Relaxed crystal structures

CaYV2O6 (P21), relaxed in r2SCAN+U:
{"group": "P2_1", "cell": {"a": 5.294, "b": 5.487, "c": 7.585, "beta": 90.41}, "sites": [["Y", "2a", 0.7362, 0.06, 0.0017], ["Ca", "2a", 0.7646, 0.9475, 0.5002], ["V", "2a", 0.2465, -0.0004, 0.7493], ["V", "2a", 0.2468, -0.0011, 0.2575], ["O", "2a", 0.8474, 0.4685, 0.9924], ["O", "2a", 0.6691, 0.522, 0.5119], ["O", "2a", 0.4565, 0.2926, 0.8052], ["O", "2a", 0.4506, 0.293, 0.1928], ["O", "2a", 0.0567, 0.6964, 0.712], ["O", "2a", 0.0507, 0.699, 0.2897]]}

Cr3V2O10 (P21/c), relaxed in r2SCAN+U:
{"group": "P2_1/c", "cell": {"a": 7.346, "b": 4.502, "c": 9.742, "beta": 114.51}, "sites": [["Cr", "2a", 0, 0, 0], ["Cr", "4e", 0.5982, 0.0021, 0.3931], ["V", "4e", 0.7951, 0.9683, 0.1885], ["O", "4e", 0.1797, 0.3099, 0.1303], ["O", "4e", 0.9913, 0.3031, 0.3182], ["O", "4e", 0.7751, 0.3061, 0.5234], ["O", "4e", 0.5864, 0.2994, 0.7189], ["O", "4e", 0.3812, 0.3027, 0.9228]]}

Cr5V3O16 (P1), relaxed in r2SCAN+U:
{"group": "P1", "cell": {"a": 5.342, "b": 5.36, "c": 8.566, "alpha": 86.03, "beta": 85.76, "gamma": 73.7}, "sites": [["Cr", "1a", 0, 0, 0], ["Cr", "1a", 0.5013, 0.4932, 0.4887], ["Cr", "1a", 0.1205, 0.124, 0.3717], ["Cr", "1a", 0.645, 0.6105, 0.8646], ["Cr", "1a", 0.3691, 0.3711, 0.1225], ["V", "1a", 0.9095, 0.8398, 0.6186], ["V", "1a", 0.7366, 0.7397, 0.2373], ["V", "1a", 0.2805, 0.2169, 0.7603], ["O", "1a", 0.1479, 0.1476, 0.1472], ["O", "1a", 0.3466, 0.3457, 0.3449], ["O", "1a", 0.6623, 0.652, 0.6372], ["O", "1a", 0.8609, 0.8509, 0.8362], ["O", "1a", 0.896, 0.8943, 0.4063], ["O", "1a", 0.0897, 0.088, 0.599], ["O", "1a", 0.6007, 0.5901, 0.0923], ["O", "1a", 0.41, 0.3888, 0.8958], ["O", "1a", 0.4345, 0.8201, 0.3612], ["O", "1a", 0.8234, 0.4308, 0.3621], ["O", "1a", 0.9485, 0.3181, 0.8642], ["O", "1a", 0.3345, 0.9223, 0.8679], ["O", "1a", 0.1795, 0.5667, 0.6219], ["O", "1a", 0.5512, 0.1798, 0.6246], ["O", "1a", 0.6748, 0.0576, 0.1261], ["O", "1a", 0.0613, 0.6737, 0.126]]}

Cr3TiV2O12 (Cm), relaxed in r2SCAN+U:
{"group": "Cm", "cell": {"a": 8.655, "b": 6.363, "c": 7.085, "beta": 113.67}, "sites": [["Cr", "2a", 0, 0, 0], ["Cr", "2a", 0.0033, 0, 0.5059], ["Cr", "2a", 0.3266, 0, 0.8415], ["Ti", "2a", 0.3294, 0, 0.3496], ["V", "2a", 0.6586, 0, 0.1365], ["V", "2a", 0.6824, 0, 0.6466], ["O", "2a", 0.0986, 0, 0.8016], ["O", "2a", 0.235, 0, 0.5428], ["O", "2a", 0.4525, 0, 0.1448], ["O", "2a", 0.568, 0, 0.8759], ["O", "2a", 0.7675, 0, 0.465], ["O", "2a", 0.8942, 0, 0.2045], ["O", "4b", 0.0119, 0.307, 0.5143], ["O", "4b", 0.1729, 0.2012, 0.1688], ["O", "4b", 0.3256, 0.307, 0.827]]}

Cr3TiV2O12 (P1), relaxed in r2SCAN+U:
{"group": "P1", "cell": {"a": 5.383, "b": 5.392, "c": 6.994, "alpha": 71.9, "beta": 71.81, "gamma": 74.07}, "sites": [["Cr", "1a", 0.8333, 0.8333, 0.1667], ["Cr", "1a", 0.1953, 0.1474, 0.8216], ["Cr", "1a", 0.1758, 0.1527, 0.3199], ["Ti", "1a", 0.4825, 0.4968, 0.0068], ["V", "1a", 0.5475, 0.4537, 0.4956], ["V", "1a", 0.871, 0.7877, 0.6839], ["O", "1a", 0.0774, 0.0531, 0.1222], ["O", "1a", 0.9497, 0.9198, 0.8592], ["O", "1a", 0.724, 0.7111, 0.4696], ["O", "1a", 0.5977, 0.5925, 0.2089], ["O", "1a", 0.4224, 0.3985, 0.7752], ["O", "1a", 0.2885, 0.2624, 0.5195], ["O", "1a", 0.1368, 0.5227, 0.1568], ["O", "1a", 0.5393, 0.1327, 0.1519], ["O", "1a", 0.5004, 0.8544, 0.8206], ["O", "1a", 0.8888, 0.4619, 0.8235], ["O", "1a", 0.8094, 0.1845, 0.4928], ["O", "1a", 0.1767, 0.7964, 0.5008]]}

CaVO3 (P21/c), relaxed in r2SCAN+U:
{"group": "P2_1/c", "cell": {"a": 7.66, "b": 5.27, "c": 5.332, "beta": 89.85}, "sites": [["Ca", "4e", 0.2501, 0.9957, 0.0381], ["V", "2c", 0, 0.5, 0], ["V", "2d", 0.5, 0.5, 0], ["O", "4e", 0.2501, 0.0675, 0.4843], ["O", "4e", 0.0335, 0.7171, 0.2968], ["O", "4e", 0.4651, 0.7022, 0.2823]]}

CrNbVO6 (Pc), relaxed in r2SCAN+U:
{"group": "Pn", "cell": {"a": 4.592, "b": 4.592, "c": 9.006, "beta": 90.15}, "sites": [["Nb", "2a", 0.005, 0.7194, 0], ["Cr", "2a", -0.0049, 0.7588, 0.338], ["V", "2a", -0.0002, 0.7779, 0.6692], ["O", "2a", 0.2954, 0.0544, 0.0072], ["O", "2a", 0.6816, 0.4402, 0.0067], ["O", "2a", 0.2958, 0.057, 0.3387], ["O", "2a", 0.6898, 0.4518, 0.3354], ["O", "2a", 0.2864, 0.0433, 0.6717], ["O", "2a", 0.6928, 0.4487, 0.6714]]}

CrNbVO6 (Pc), relaxed in HSE06:
{"group": "Pn", "cell": {"a": 4.581, "b": 4.582, "c": 8.974, "beta": 90.2}, "sites": [["Nb", "2a", 0.005, 0.7158, 0], ["Cr", "2a", -0.0057, 0.7595, 0.3389], ["V", "2a", 0.0012, 0.7831, 0.6693], ["O", "2a", 0.2935, 0.0542, 0.0082], ["O", "2a", 0.6799, 0.4403, 0.0074], ["O", "2a", 0.2957, 0.0589, 0.3381], ["O", "2a", 0.6869, 0.4514, 0.3354], ["O", "2a", 0.2839, 0.0427, 0.6716], ["O", "2a", 0.6888, 0.4462, 0.6711]]}
